Relaxed structures from a DFT study of these cases:
- a 2-atom Pt cluster on a free monolayer of MoS2, with one top S in 16 missing
- a single Pt adatom on a free monolayer of MoS2, with one top S in 16 missing
- a 3-atom Pt cluster on a free monolayer of MoS2, with one top S in 16 missing
- a 4-atom Pt cluster on a free monolayer of MoS2, with one top S in 16 missing
- a 5-atom Pt cluster on a free monolayer of MoS2, with one top S in 16 missing
- a 6-atom Pt cluster on a free monolayer of MoS2, with one top S in 16 missing

They can include metastable forms and reference structures, such as a clean host or a free molecule. Learned potentials proposed many of the starting structures, and made any amorphous part.

A slab (Mo16Pt3S31, net moment 1.9 μB), relaxed in rev-vdW-DF2 with the first atom held:
50
Lattice="12.6927 0 0 -6.3464 10.9922 0 0 0 21.7" pbc="T T F"
S 1.587 0.916 2.052
S 4.759 0.939 2.032
S 7.93 0.939 2.032
S -0.002 3.676 2.023
S 3.18 3.682 2.028
S 6.344 3.686 2.032
S 9.509 3.682 2.028
S -1.598 6.44 2.024
S 1.594 6.44 2.024
S -0.002 9.193 2.028
S 11.102 0.916 2.053
S 4.778 6.444 2.053
S 7.911 6.444 2.053
S -3.193 9.195 2.053
S 3.189 9.195 2.053
S 6.345 9.183 2.138
Mo -0.002 1.855 3.609
Mo 3.185 1.859 3.607
Mo 6.344 1.855 3.605
Mo 9.504 1.859 3.608
Mo -1.591 4.601 3.586
Mo 1.587 4.601 3.586
Mo 4.761 4.589 3.608
Mo 7.928 4.589 3.607
Mo 6.345 7.334 3.637
Mo -3.175 7.35 3.611
Mo -0.002 7.353 3.586
Mo 3.171 7.351 3.61
Mo -4.747 10.107 3.636
Mo -1.578 10.108 3.608
Mo 1.574 10.108 3.608
Mo 4.744 10.107 3.637
S 4.764 0.943 5.176
S 7.924 0.943 5.177
S 1.581 0.995 5.2
S 11.108 0.995 5.2
S -0.002 3.705 5.156
S 3.165 3.69 5.169
S 6.345 3.678 5.177
S 9.524 3.69 5.169
S -1.572 6.425 5.156
S 1.568 6.425 5.156
S 4.707 6.41 5.2
S 7.981 6.41 5.201
S -3.128 9.152 5.201
S -0.002 9.175 5.169
S 3.125 9.152 5.2
Pt 6.344 7.713 6.312
Pt -5.075 9.918 6.312
Pt 5.072 9.918 6.312

A slab (Mo16Pt3S31), relaxed in PBEsol with the first atom held:
50
Lattice="12.6927 0 0 -6.3464 10.9922 0 0 0 21.7" pbc="T T F"
S 1.587 0.916 2.052
S 11.079 0.945 2.031
S 1.546 6.402 2.047
S 3.099 9.149 2
S 6.332 9.164 2.044
S 4.751 0.931 2.077
S 7.92 0.936 2.088
S 9.481 3.648 2.114
S -0.031 3.672 2.069
S 3.168 3.677 2.074
S 6.337 3.673 2.102
S -1.622 6.401 2.069
S 4.765 6.422 2.063
S 7.879 6.41 2.122
S -3.219 9.182 2.062
S -0.049 9.161 2.056
Mo 4.715 10.068 3.498
Mo 0 1.822 3.597
Mo 3.16 1.842 3.617
Mo 6.328 1.838 3.642
Mo 9.523 1.806 3.648
Mo -1.613 4.577 3.634
Mo 1.565 4.583 3.61
Mo 4.743 4.598 3.634
Mo -0.031 7.327 3.604
Mo 3.142 7.327 3.579
Mo -3.192 7.352 3.614
Mo 6.285 7.389 3.626
Mo -4.812 10.098 3.606
Mo -1.621 10.083 3.612
Mo 1.548 10.071 3.594
Mo 7.906 4.565 3.675
S 1.565 6.42 5.144
S 3.174 9.152 5.096
S 11.201 0.798 5.163
S 1.565 0.905 5.156
S 4.732 0.913 5.172
S 7.917 0.89 5.173
S 9.519 3.638 5.197
S -0.01 3.654 5.158
S 3.147 3.675 5.167
S 6.308 3.663 5.202
S -1.609 6.424 5.165
S 4.722 6.46 5.16
S 7.905 6.479 5.151
S -3.235 9.177 5.155
S -0.03 9.159 5.152
Pt 6.107 9.431 5.611
Pt 7.273 7.614 6.925
Pt 6.226 9.489 8.06

A slab (Mo16Pt3S31), relaxed in rev-vdW-DF2 with the first atom held:
50
Lattice="12.6927 0 0 -6.3464 10.9922 0 0 0 21.7" pbc="T T F"
S 1.587 0.916 2.052
S 11.084 0.936 2.035
S 1.548 6.402 2.049
S 3.11 9.153 2.004
S 6.332 9.168 2.044
S 4.755 0.931 2.072
S 7.923 0.933 2.083
S 9.489 3.65 2.109
S -0.027 3.669 2.072
S 3.168 3.677 2.07
S 6.34 3.672 2.095
S -1.619 6.402 2.071
S 4.766 6.422 2.059
S 7.886 6.413 2.115
S -3.215 9.18 2.061
S -0.042 9.159 2.055
Mo 4.723 10.065 3.53
Mo 0.002 1.82 3.62
Mo 3.165 1.842 3.632
Mo 1.567 4.582 3.63
Mo 4.747 4.596 3.646
Mo -0.029 7.327 3.626
Mo 3.146 7.327 3.597
Mo -3.19 7.352 3.634
Mo 6.288 7.39 3.641
Mo -4.809 10.096 3.625
Mo -1.615 10.085 3.627
Mo 1.552 10.072 3.614
Mo 6.332 1.838 3.656
Mo 9.524 1.807 3.662
Mo -1.61 4.576 3.653
Mo 7.909 4.565 3.684
S 3.171 9.148 5.138
S 11.195 0.806 5.206
S 1.574 0.906 5.193
S 4.737 0.914 5.207
S 7.921 0.893 5.209
S 9.518 3.639 5.234
S -0.009 3.653 5.198
S 3.154 3.675 5.203
S 6.314 3.665 5.235
S -1.609 6.423 5.205
S 1.57 6.42 5.183
S 4.725 6.456 5.194
S 7.904 6.474 5.187
S -3.224 9.179 5.19
S -0.027 9.161 5.191
Pt 6.125 9.414 5.661
Pt 7.292 7.589 7.011
Pt 6.223 9.491 8.139

A slab (Mo16Pt4S31, net moment 2 μB), relaxed in r2SCAN+rVV10 with the first atom held:
51
Lattice="12.6927 0 0 -6.3464 10.9922 0 0 0 21.7" pbc="T T F"
S 1.587 0.916 2.052
S 4.7 6.371 2.039
S 7.955 6.372 2.039
S 4.75 0.882 2.133
S 7.906 0.882 2.133
S 11.068 0.916 2.052
S 3.144 3.644 2.081
S 6.327 3.62 2.091
S 9.51 3.643 2.081
S -0.019 3.69 2.063
S -1.591 6.421 2.118
S 1.554 6.421 2.118
S -3.147 9.15 2.108
S 3.11 9.15 2.108
S 6.328 9.125 2.051
S -0.019 9.167 2.172
Mo 6.327 7.248 3.546
Mo -0.019 1.846 3.589
Mo -1.603 4.571 3.645
Mo 1.566 4.571 3.645
Mo 4.733 4.555 3.627
Mo 7.922 4.555 3.627
Mo -4.772 10.053 3.579
Mo 4.734 10.053 3.579
Mo 3.156 1.828 3.651
Mo 6.328 1.815 3.681
Mo 9.499 1.828 3.651
Mo -3.203 7.31 3.662
Mo -0.019 7.322 3.699
Mo 3.166 7.31 3.662
Mo -1.61 10.073 3.726
Mo 1.573 10.073 3.726
S 1.509 0.893 5.158
S 4.727 0.932 5.246
S 7.928 0.932 5.246
S 11.146 0.893 5.157
S -0.019 3.644 5.184
S 3.154 3.659 5.201
S 6.328 3.669 5.196
S 9.5 3.659 5.2
S -1.62 6.386 5.224
S 1.583 6.387 5.224
S 4.786 6.401 5.162
S 7.869 6.401 5.162
S -3.301 9.148 5.239
S 3.264 9.149 5.24
S -0.019 9.145 5.274
Pt 6.328 9.059 5.369
Pt -0.016 0.072 6.94
Pt -4.456 9.352 7.188
Pt 4.422 9.353 7.189

A slab (Mo16Pt4S31, net moment 2 μB), relaxed in r2SCAN+rVV10 with the first atom held:
51
Lattice="12.6927 0 0 -6.3464 10.9922 0 0 0 21.7" pbc="T T F"
S 1.587 0.916 2.052
S 7.898 0.886 2.027
S 11.101 0.865 2.043
S 9.528 3.611 2.023
S -1.547 6.339 2.015
S 7.958 6.32 1.957
S -3.124 9.11 1.957
S 0.006 9.105 2.022
S 3.172 9.115 2.043
S 6.362 9.101 2.01
S 4.731 0.898 2.065
S 0.021 3.607 2.076
S 3.17 3.615 2.108
S 6.305 3.623 2.064
S 1.604 6.348 2.076
S 4.717 6.338 2.053
Mo 6.38 7.233 3.501
Mo -3.158 7.27 3.529
Mo -4.704 10.021 3.501
Mo -0.022 1.773 3.632
Mo 6.329 1.792 3.615
Mo 9.487 1.79 3.582
Mo -1.583 4.525 3.596
Mo 7.939 4.527 3.572
Mo 0.006 7.278 3.595
Mo 3.171 7.302 3.633
Mo -1.581 10.024 3.572
Mo 4.772 10.02 3.558
Mo 1.564 10.051 3.581
Mo 3.161 1.786 3.66
Mo 1.587 4.53 3.652
Mo 4.751 4.539 3.659
S 7.916 0.875 5.149
S 9.507 3.623 5.14
S -1.601 6.371 5.127
S 7.943 6.393 5.083
S -3.195 9.086 5.082
S -0.014 9.117 5.14
S 1.508 0.752 5.188
S 4.76 0.841 5.17
S 11.038 0.87 5.15
S -0.021 3.613 5.183
S 3.167 3.619 5.22
S 6.368 3.627 5.17
S 1.576 6.381 5.183
S 4.82 6.487 5.188
S 3.136 9.168 5.15
Pt 6.513 9.014 5.337
Pt 4.613 10.111 6.743
Pt 5.192 7.615 7.128
Pt -5.628 10.858 7.128

A slab (Mo16Pt4S31), relaxed in r2SCAN+rVV10 with the first atom held:
51
Lattice="12.6927 0 0 -6.3464 10.9922 0 0 0 21.7" pbc="T T F"
S 1.587 0.916 2.052
S 4.764 0.925 2.059
S 7.929 0.925 2.059
S 11.105 0.916 2.052
S 0 3.666 2.062
S 3.18 3.667 2.062
S 6.347 3.666 2.059
S 9.513 3.667 2.063
S -1.591 6.422 2.062
S 1.591 6.422 2.062
S 4.766 6.422 2.052
S 7.927 6.421 2.052
S -3.178 9.171 2.052
S 0 9.174 2.063
S 3.179 9.171 2.052
S 6.347 9.167 2.06
Mo 0 1.826 3.618
Mo 3.189 1.833 3.619
Mo 6.347 1.839 3.626
Mo 9.504 1.833 3.619
Mo -1.59 4.585 3.616
Mo 1.59 4.585 3.616
Mo 4.773 4.576 3.619
Mo 7.92 4.576 3.619
Mo -3.184 7.341 3.619
Mo 0 7.338 3.616
Mo 3.184 7.341 3.619
Mo 6.346 7.345 3.58
Mo -4.768 10.078 3.58
Mo -1.584 10.099 3.619
Mo 1.584 10.099 3.619
Mo 4.769 10.078 3.58
S 1.576 0.926 5.187
S 4.764 0.926 5.184
S 7.929 0.925 5.184
S 11.117 0.925 5.186
S 0 3.674 5.167
S 3.178 3.668 5.17
S 6.346 3.665 5.184
S 9.516 3.668 5.17
S -1.584 6.417 5.168
S 1.584 6.417 5.167
S 4.752 6.426 5.187
S 7.941 6.427 5.187
S -3.176 9.156 5.186
S 0 9.172 5.17
S 3.176 9.156 5.186
Pt 6.346 7.703 6.301
Pt -5.079 9.9 6.301
Pt 5.078 9.899 6.302
Pt 6.346 9.167 8.442

A slab (Mo16Pt4S31, net moment 2 μB), relaxed in PBEsol with the first atom held:
51
Lattice="12.6927 0 0 -6.3464 10.9922 0 0 0 21.7" pbc="T T F"
S 1.587 0.916 2.052
S 4.688 6.367 2.036
S 7.956 6.367 2.036
S 6.322 9.121 2.043
S 4.744 0.88 2.142
S 7.899 0.88 2.142
S 11.056 0.916 2.052
S 3.138 3.639 2.083
S 6.322 3.615 2.094
S 9.505 3.64 2.083
S -0.025 3.695 2.057
S -1.594 6.422 2.119
S 1.545 6.422 2.119
S -3.144 9.15 2.11
S 3.095 9.15 2.11
S -0.024 9.171 2.183
Mo 6.322 7.246 3.527
Mo -0.025 1.849 3.573
Mo 3.149 1.828 3.65
Mo 9.494 1.828 3.649
Mo -1.608 4.57 3.636
Mo 1.559 4.57 3.636
Mo 4.726 4.554 3.618
Mo 7.917 4.554 3.618
Mo -4.779 10.046 3.566
Mo 4.73 10.046 3.566
Mo 6.322 1.816 3.681
Mo -3.21 7.309 3.655
Mo -0.025 7.321 3.696
Mo 3.161 7.309 3.654
Mo -1.619 10.073 3.73
Mo 1.57 10.073 3.73
S 1.491 0.882 5.137
S 11.152 0.882 5.137
S 4.786 6.405 5.143
S 7.857 6.405 5.143
S 4.721 0.936 5.237
S 7.923 0.936 5.237
S -0.024 3.641 5.164
S 3.149 3.663 5.186
S 6.322 3.675 5.183
S 9.494 3.663 5.186
S -1.629 6.383 5.208
S 1.58 6.383 5.207
S -3.319 9.146 5.227
S 3.269 9.146 5.227
S -0.025 9.143 5.265
Pt 6.322 9.046 5.36
Pt -0.024 0.109 6.858
Pt -4.463 9.369 7.143
Pt 4.414 9.369 7.143

A slab (Mo16Pt4S31, net moment 2 μB), relaxed in rev-vdW-DF2 with the first atom held:
51
Lattice="12.6927 0 0 -6.3464 10.9922 0 0 0 21.7" pbc="T T F"
S 1.587 0.916 2.052
S 4.701 6.375 2.037
S 7.955 6.375 2.037
S 4.749 0.886 2.129
S 7.906 0.887 2.129
S 11.067 0.916 2.052
S 3.144 3.648 2.079
S 6.327 3.624 2.089
S 9.511 3.647 2.079
S -0.019 3.695 2.06
S -1.592 6.425 2.116
S 1.554 6.425 2.116
S 6.328 9.13 2.052
S -3.15 9.154 2.107
S 3.112 9.155 2.106
S -0.019 9.171 2.169
Mo -0.019 1.85 3.598
Mo 4.732 4.559 3.637
Mo 7.923 4.559 3.636
Mo 6.328 7.253 3.555
Mo -4.774 10.054 3.595
Mo 4.736 10.054 3.595
Mo 3.156 1.832 3.659
Mo 6.327 1.819 3.69
Mo 9.499 1.832 3.66
Mo -1.603 4.574 3.654
Mo 1.566 4.574 3.654
Mo -3.205 7.314 3.672
Mo -0.019 7.326 3.709
Mo 3.167 7.314 3.671
Mo -1.611 10.077 3.734
Mo 1.574 10.077 3.734
S 1.509 0.896 5.178
S 11.147 0.896 5.178
S -0.019 3.647 5.205
S 3.154 3.662 5.221
S 6.328 3.673 5.217
S 9.5 3.663 5.221
S -1.621 6.39 5.244
S 1.584 6.39 5.244
S 4.787 6.405 5.183
S 7.868 6.405 5.183
S 4.727 0.936 5.266
S 7.927 0.936 5.266
S -0.019 9.15 5.295
S -3.298 9.151 5.263
S 3.261 9.151 5.263
Pt 6.328 9.06 5.408
Pt -0.017 0.095 6.983
Pt -4.439 9.355 7.229
Pt 4.402 9.356 7.229

A slab (Mo16Pt4S31), relaxed in PBEsol with the first atom held:
51
Lattice="12.6927 0 0 -6.3464 10.9922 0 0 0 21.7" pbc="T T F"
S 1.587 0.916 2.052
S 4.763 0.923 2.059
S 7.927 0.923 2.059
S 11.104 0.916 2.052
S -0.001 3.664 2.063
S 3.179 3.665 2.064
S 6.345 3.663 2.059
S 9.511 3.665 2.064
S -1.591 6.419 2.063
S 1.589 6.419 2.063
S 4.764 6.418 2.051
S 7.927 6.418 2.051
S -3.177 9.169 2.052
S -0.001 9.173 2.064
S 3.176 9.169 2.051
S 6.345 9.165 2.065
Mo -0.001 1.825 3.611
Mo 3.188 1.83 3.612
Mo 6.345 1.837 3.619
Mo 9.503 1.83 3.612
Mo -1.591 4.583 3.609
Mo 1.589 4.583 3.609
Mo 4.772 4.575 3.612
Mo 7.919 4.575 3.612
Mo -3.184 7.339 3.611
Mo -0.001 7.337 3.61
Mo 3.183 7.339 3.611
Mo 6.345 7.336 3.571
Mo -4.763 10.079 3.571
Mo -1.586 10.098 3.612
Mo 1.584 10.098 3.612
Mo 4.761 10.08 3.571
S 1.574 0.923 5.171
S 4.764 0.924 5.169
S 7.926 0.924 5.169
S 11.116 0.923 5.171
S -0.001 3.672 5.152
S 3.178 3.666 5.154
S 6.346 3.663 5.169
S 9.513 3.666 5.154
S -1.585 6.415 5.152
S 1.584 6.416 5.152
S 4.751 6.426 5.171
S 7.94 6.426 5.171
S -3.178 9.154 5.171
S -0.001 9.172 5.154
S 3.176 9.154 5.171
Pt 6.345 7.699 6.274
Pt -5.078 9.898 6.274
Pt 5.076 9.898 6.274
Pt 6.345 9.165 8.405

A slab (Mo16Pt4S31), relaxed in rev-vdW-DF2 with the first atom held:
51
Lattice="12.6927 0 0 -6.3464 10.9922 0 0 0 21.7" pbc="T T F"
S 1.587 0.916 2.052
S 4.763 0.931 2.05
S 7.93 0.931 2.05
S 6.347 3.674 2.05
S 11.106 0.916 2.053
S 0 3.669 2.054
S 3.182 3.673 2.055
S 9.512 3.672 2.055
S -1.593 6.43 2.054
S 1.594 6.43 2.055
S 4.772 6.432 2.053
S 7.922 6.432 2.053
S -3.184 9.18 2.052
S 0 9.183 2.055
S 3.185 9.18 2.053
S 6.347 9.174 2.069
Mo 0 1.833 3.626
Mo 3.19 1.839 3.623
Mo 6.347 1.845 3.627
Mo 9.503 1.839 3.624
Mo -1.59 4.591 3.618
Mo 1.591 4.591 3.618
Mo 4.774 4.582 3.624
Mo 7.92 4.582 3.623
Mo -3.184 7.348 3.627
Mo 0 7.346 3.619
Mo 3.184 7.348 3.627
Mo 6.347 7.353 3.602
Mo -4.769 10.084 3.602
Mo -1.583 10.107 3.623
Mo 1.584 10.107 3.623
Mo 4.77 10.084 3.602
S 1.579 0.946 5.209
S 4.767 0.933 5.199
S 7.926 0.933 5.199
S 11.114 0.946 5.209
S 0 3.684 5.183
S 3.177 3.675 5.186
S 6.347 3.669 5.199
S 9.516 3.675 5.186
S -1.581 6.422 5.184
S 1.581 6.422 5.184
S 4.742 6.424 5.21
S 7.951 6.424 5.209
S -3.163 9.159 5.209
S 0 9.178 5.186
S 3.163 9.159 5.21
Pt 6.347 7.697 6.34
Pt -5.068 9.912 6.34
Pt 5.068 9.912 6.341
Pt 6.347 9.174 8.496

A slab (Mo16Pt5S31), relaxed in r2SCAN+rVV10 with the first atom held:
52
Lattice="12.6927 0 0 -6.3464 10.9922 0 0 0 21.7" pbc="T T F"
S 1.587 0.916 2.052
S 11.066 0.914 2.01
S 7.938 6.332 2.01
S 6.329 9.119 2.009
S 4.726 0.865 2.12
S 7.88 0.86 2.089
S -0.009 3.643 2.08
S 3.145 3.612 2.114
S 6.299 3.6 2.089
S 9.502 3.623 2.054
S 4.686 6.328 2.057
S -1.583 6.369 2.08
S 1.565 6.369 2.117
S -3.147 9.114 2.052
S -0.032 9.115 2.114
S 3.09 9.092 2.057
Mo 6.321 7.236 3.51
Mo -4.753 10.05 3.539
Mo 4.694 10.054 3.51
Mo -0.031 1.794 3.611
Mo 9.484 1.798 3.609
Mo -1.61 4.536 3.63
Mo 7.912 4.519 3.609
Mo -3.195 7.274 3.611
Mo 3.145 1.792 3.675
Mo 6.315 1.783 3.661
Mo 1.564 4.536 3.667
Mo 4.728 4.525 3.662
Mo -0.023 7.284 3.667
Mo 3.156 7.287 3.666
Mo -1.608 10.025 3.675
Mo 1.55 10.03 3.662
S 11.072 0.848 5.124
S 7.884 6.37 5.124
S 1.496 0.82 5.199
S 4.733 0.869 5.228
S 7.92 0.882 5.198
S -0.039 3.608 5.191
S 3.146 3.621 5.231
S 6.338 3.623 5.198
S 9.49 3.616 5.176
S -1.628 6.36 5.191
S 1.57 6.372 5.222
S 4.81 6.403 5.203
S -3.276 9.084 5.2
S -0.024 9.112 5.231
Pt 6.329 9.119 5.239
S 3.217 9.161 5.203
Pt 5.82 7.354 7.134
Pt -4.652 8.642 7.132
Pt 4.545 9.557 7.135
Pt -5.925 10.842 7.13

A slab (Mo16Pt5S31, net moment 2 μB), relaxed in r2SCAN+rVV10 with the first atom held:
52
Lattice="12.6927 0 0 -6.3464 10.9922 0 0 0 21.7" pbc="T T F"
S 1.587 0.916 2.052
S 11.1 0.956 2.044
S -3.153 9.175 2.047
S 4.77 0.924 2.075
S 7.939 0.93 2.08
S 3.16 3.649 2.054
S -0.001 3.679 2.072
S 6.376 3.663 2.076
S 9.515 3.687 2.093
S -1.569 6.42 2.07
S 1.588 6.419 2.067
S 4.769 6.407 2.073
S 7.933 6.416 2.09
S 0.013 9.171 2.074
S 3.167 9.176 2.069
S 6.355 9.169 2.084
Mo 0 1.84 3.618
Mo 3.167 1.826 3.62
Mo 6.355 1.839 3.637
Mo 9.526 1.851 3.636
Mo 4.757 4.536 3.603
Mo -1.58 4.594 3.637
Mo 1.591 4.587 3.624
Mo 0.012 7.337 3.631
Mo 3.166 7.329 3.624
Mo 6.354 7.347 3.623
Mo -3.148 7.354 3.618
Mo -4.737 10.073 3.602
Mo -1.575 10.083 3.624
Mo 1.583 10.1 3.639
Mo 4.768 10.127 3.581
Mo 7.937 4.588 3.665
S 4.74 6.349 5.119
S 1.566 0.877 5.167
S 4.756 0.919 5.182
S 7.939 0.932 5.197
S 11.131 0.911 5.172
S 3.168 3.647 5.175
S 0.011 3.669 5.181
S 6.338 3.662 5.195
S 9.535 3.673 5.204
S -1.573 6.43 5.185
S 1.593 6.417 5.187
S 7.962 6.491 5.184
S -3.185 9.175 5.173
S 0.002 9.17 5.19
S 3.224 9.202 5.157
Pt 6.324 9.18 5.481
Pt 7.42 7.431 7.158
Pt 4.278 9.192 7.151
Pt 4.976 6.76 7.281
Pt 5.939 8.48 8.944

A slab (Mo16Pt5S31, net moment 2 μB), relaxed in r2SCAN+rVV10 with the first atom held:
52
Lattice="12.6927 0 0 -6.3464 10.9922 0 0 0 21.7" pbc="T T F"
S 1.587 0.916 2.052
S 4.749 0.948 2.023
S 7.927 0.923 2.02
S 11.108 0.922 2.015
S 9.514 3.654 2.04
S -1.585 6.367 2.007
S 1.576 6.365 2.02
S 4.741 6.354 2.024
S 7.928 6.371 2.011
S -3.173 9.146 2.006
S 0.017 9.13 1.976
S 3.161 9.14 1.972
S 6.335 9.145 2.033
S 0.002 3.633 2.056
S 3.172 3.63 2.076
S 6.337 3.66 2.055
Mo 6.325 7.289 3.54
Mo -1.538 10.085 3.521
Mo 1.585 10.058 3.544
Mo 4.721 10.066 3.534
Mo -0.004 1.807 3.619
Mo 3.164 1.806 3.636
Mo 6.346 1.825 3.594
Mo 9.519 1.82 3.585
Mo 4.751 4.549 3.632
Mo -1.586 4.559 3.598
Mo 1.581 4.556 3.611
Mo 7.931 4.563 3.603
Mo -3.159 7.281 3.561
Mo -0.007 7.306 3.56
Mo 3.153 7.319 3.56
Mo -4.769 10.078 3.569
S -3.101 9.155 5.002
S 4.782 0.881 5.146
S 7.937 0.884 5.127
S 11.097 0.853 5.133
S -1.58 6.398 5.137
S 1.572 6.413 5.133
S 4.742 6.456 5.127
S 0.009 9.147 5.103
S 3.175 9.155 5.101
S 1.541 0.841 5.219
S -0.011 3.646 5.167
S 3.158 3.641 5.185
S 6.357 3.641 5.171
S 9.519 3.643 5.155
S 7.925 6.449 5.158
Pt 6.295 9.111 5.37
Pt 5.156 7.365 7.082
Pt 7.621 7.877 7.201
Pt -2.908 9.261 7.164
Pt -5.13 10.548 7.156

A slab (Mo16Pt5S31, net moment 2 μB), relaxed in r2SCAN+rVV10 with the first atom held:
52
Lattice="12.6927 0 0 -6.3464 10.9922 0 0 0 21.7" pbc="T T F"
S 1.587 0.916 2.052
S 4.745 0.945 2.023
S 7.925 0.923 2.015
S 11.106 0.923 2.008
S 0.001 3.637 2.049
S 6.333 3.659 2.048
S 9.513 3.653 2.032
S -1.586 6.372 2.005
S 1.572 6.367 2.018
S 4.74 6.356 2.019
S 7.93 6.373 2.003
S -3.175 9.147 2.004
S 0.011 9.132 1.976
S 3.158 9.141 1.967
S 6.336 9.145 2.029
S 3.168 3.632 2.07
Mo 6.327 7.293 3.533
Mo -1.544 10.084 3.524
Mo 1.581 10.06 3.54
Mo 4.72 10.066 3.526
Mo -0.009 1.812 3.611
Mo 3.164 1.811 3.631
Mo 6.344 1.825 3.589
Mo 9.515 1.82 3.578
Mo 4.748 4.548 3.625
Mo -1.59 4.561 3.589
Mo 1.578 4.558 3.607
Mo 7.929 4.563 3.592
Mo -3.164 7.284 3.557
Mo -0.01 7.307 3.559
Mo 3.148 7.322 3.555
Mo -4.772 10.075 3.567
S -3.109 9.153 5.009
S 4.778 0.883 5.144
S 7.935 0.886 5.121
S 11.095 0.854 5.125
S 9.516 3.644 5.146
S -1.586 6.399 5.132
S 1.571 6.413 5.13
S 7.918 6.441 5.142
S 4.742 6.457 5.114
S 0.009 9.149 5.101
S 3.174 9.157 5.095
S 1.535 0.851 5.207
S -0.016 3.649 5.16
S 3.156 3.644 5.182
S 6.355 3.643 5.163
Pt 6.292 9.108 5.371
Pt 5.122 7.337 7.077
Pt -5.156 10.578 7.147
Pt -2.956 9.266 7.179
Pt 7.564 7.919 7.255

A slab (Mo16Pt5S31, net moment 2 μB), relaxed in r2SCAN+rVV10 with the first atom held:
52
Lattice="12.6927 0 0 -6.3464 10.9922 0 0 0 21.7" pbc="T T F"
S 1.587 0.916 2.052
S 4.763 0.922 2.016
S 7.952 0.902 2.027
S 11.123 0.91 2.032
S 6.348 3.636 2.029
S 9.545 3.632 2.045
S -1.562 6.358 2.028
S 1.578 6.364 2.031
S 4.747 6.363 2.005
S 7.927 6.355 1.988
S -3.171 9.146 2.007
S 0.023 9.12 2
S 3.173 9.138 1.99
S 6.339 9.149 2.029
S 0.002 3.63 2.072
S 3.166 3.636 2.051
Mo -3.165 7.278 3.533
Mo 6.332 7.294 3.523
Mo -1.543 10.072 3.546
Mo 0.003 1.801 3.63
Mo 3.186 1.81 3.61
Mo 6.357 1.809 3.583
Mo 9.534 1.803 3.599
Mo 4.762 4.544 3.595
Mo 7.939 4.534 3.577
Mo -1.581 4.556 3.618
Mo 1.59 4.553 3.616
Mo 0.004 7.302 3.586
Mo 3.165 7.31 3.563
Mo 1.594 10.049 3.562
Mo -4.771 10.076 3.552
Mo 4.74 10.055 3.553
S -3.112 9.15 5.033
S 4.786 0.884 5.134
S 7.941 0.88 5.135
S 6.356 3.631 5.145
S 1.593 6.402 5.144
S 4.763 6.434 5.11
S 7.916 6.412 5.088
S 0.017 9.144 5.124
S 3.194 9.139 5.114
S 11.122 0.835 5.15
S 1.609 0.885 5.211
S 0.001 3.644 5.177
S 3.187 3.642 5.167
S 9.518 3.63 5.16
S -1.587 6.435 5.176
Pt 6.313 9.08 5.413
Pt -4.226 10.125 6.734
Pt -2.437 8.125 6.919
Pt 5.215 7.312 7.089
Pt 7.758 7.504 7.082

A slab (Mo16Pt5S31, net moment 2 μB), relaxed in r2SCAN+rVV10 with the first atom held:
52
Lattice="12.6927 0 0 -6.3464 10.9922 0 0 0 21.7" pbc="T T F"
S 1.587 0.916 2.052
S 11.072 0.928 2.043
S 1.545 6.369 2.031
S -3.171 9.136 2.023
S -0.043 9.134 2.033
S 3.144 9.146 2.023
S 4.745 0.917 2.076
S 7.892 0.934 2.07
S -0.021 3.648 2.059
S 3.169 3.652 2.081
S 6.315 3.653 2.1
S 9.484 3.656 2.075
S -1.61 6.382 2.052
S 4.758 6.37 2.06
S 7.908 6.386 2.056
S 6.347 9.132 2.057
Mo -0.018 1.818 3.611
Mo 3.165 1.823 3.634
Mo 9.482 1.826 3.63
Mo -1.608 4.56 3.62
Mo 1.561 4.559 3.618
Mo 7.908 4.573 3.64
Mo -3.191 7.313 3.604
Mo -0.023 7.304 3.6
Mo 3.138 7.277 3.57
Mo 6.33 7.316 3.61
Mo -4.747 10.052 3.564
Mo -1.609 10.055 3.606
Mo 1.527 10.07 3.566
Mo 4.755 10.068 3.56
Mo 6.318 1.824 3.652
Mo 4.737 4.569 3.655
S 3.177 9.122 5.044
S 11.097 0.888 5.141
S -3.215 9.138 5.147
S 1.558 0.843 5.159
S 4.734 0.884 5.189
S 7.917 0.886 5.219
S -0.021 3.644 5.175
S 3.141 3.653 5.196
S 6.327 3.659 5.208
S 9.501 3.66 5.188
S -1.607 6.398 5.162
S 1.561 6.392 5.155
S 7.904 6.447 5.17
S 4.752 6.471 5.201
S -0.031 9.133 5.161
Pt 6.344 9.197 5.462
Pt 4.217 8.239 6.841
Pt 2.362 10.212 6.805
Pt 4.875 10.829 7.139
Pt -5.279 10.987 7.155

A slab (Mo16Pt5S31, net moment 2 μB), relaxed in PBEsol with the first atom held:
52
Lattice="12.6927 0 0 -6.3464 10.9922 0 0 0 21.7" pbc="T T F"
S 1.587 0.916 2.052
S 4.767 0.93 2.002
S 7.958 0.905 2.021
S 11.128 0.914 2.03
S 3.171 3.637 2.048
S 6.348 3.639 2.023
S 9.551 3.633 2.043
S -1.562 6.351 2.024
S 1.58 6.362 2.022
S 4.75 6.359 2.001
S 7.923 6.353 1.983
S -3.177 9.149 2
S 0.033 9.12 1.986
S 3.175 9.14 1.982
S 6.342 9.152 2.03
S 0 3.627 2.074
Mo -3.165 7.276 3.517
Mo 3.166 7.311 3.546
Mo 6.332 7.294 3.513
Mo 1.598 10.05 3.547
Mo -4.769 10.079 3.549
Mo -1.535 10.076 3.518
Mo 4.738 10.056 3.54
Mo 0.008 1.8 3.625
Mo 3.19 1.809 3.596
Mo 6.36 1.809 3.566
Mo 9.538 1.804 3.588
Mo 4.766 4.544 3.589
Mo 7.94 4.532 3.564
Mo -1.58 4.557 3.614
Mo 1.591 4.553 3.603
Mo 0.005 7.304 3.566
S -3.095 9.151 4.993
S 11.123 0.832 5.132
S 4.791 0.879 5.107
S 7.942 0.878 5.112
S 3.187 3.639 5.145
S 6.36 3.626 5.125
S 9.517 3.628 5.141
S 1.593 6.405 5.118
S 4.758 6.437 5.094
S 7.917 6.41 5.065
S 0.013 9.144 5.096
S 3.197 9.135 5.093
S 1.621 0.889 5.2
S 0.006 3.646 5.161
S -1.584 6.453 5.162
Pt 6.302 9.075 5.4
Pt -4.23 10.104 6.68
Pt -2.422 8.085 6.857
Pt 7.775 7.516 7.035
Pt 5.241 7.299 7.053
